Relaxed crystal structures

CaMg5Sb2As2 (P-3m1), relaxed in r2SCAN+rVV10:
{"group": "P-3m1", "cell": {"a": 4.448, "c": 14.274}, "sites": [["Ca", "1a", 0, 0, 0], ["Mg", "1b", 0, 0, 0.5], ["Mg", "2d", "1/3", "2/3", 0.3115], ["Mg", "2d", "1/3", "2/3", 0.8217], ["As", "2d", "1/3", "2/3", 0.122], ["Sb", "2d", "1/3", "2/3", 0.6159]]}

SrMg5SbAs3 (P3m1), relaxed in r2SCAN+rVV10:
{"group": "P3m1", "cell": {"a": 4.405, "c": 14.343}, "sites": [["Sr", "1a", 0, 0, 0], ["As", "1b", "1/3", "2/3", 0.1363], ["Mg", "1c", "2/3", "1/3", 0.1919], ["Mg", "1b", "1/3", "2/3", 0.3242], ["Sb", "1c", "2/3", "1/3", 0.3983], ["Mg", "1a", 0, 0, 0.5124], ["As", "1b", "1/3", "2/3", 0.6214], ["Mg", "1c", "2/3", "1/3", 0.6762], ["Mg", "1b", "1/3", "2/3", 0.8095], ["As", "1c", "2/3", "1/3", 0.8662]]}

CaMg5SbAs3 (P3m1), relaxed in r2SCAN:
{"group": "P3m1", "cell": {"a": 4.386, "c": 14.091}, "sites": [["Ca", "1a", 0, 0, 0], ["Sb", "1b", "1/3", "2/3", 0.1365], ["Mg", "1c", "2/3", "1/3", 0.2099], ["Mg", "1b", "1/3", "2/3", 0.3465], ["As", "1c", "2/3", "1/3", 0.4029], ["Mg", "1a", 0, 0, 0.5138], ["As", "1b", "1/3", "2/3", 0.6227], ["Mg", "1c", "2/3", "1/3", 0.6804], ["Mg", "1b", "1/3", "2/3", 0.8164], ["As", "1c", "2/3", "1/3", 0.8732]]}
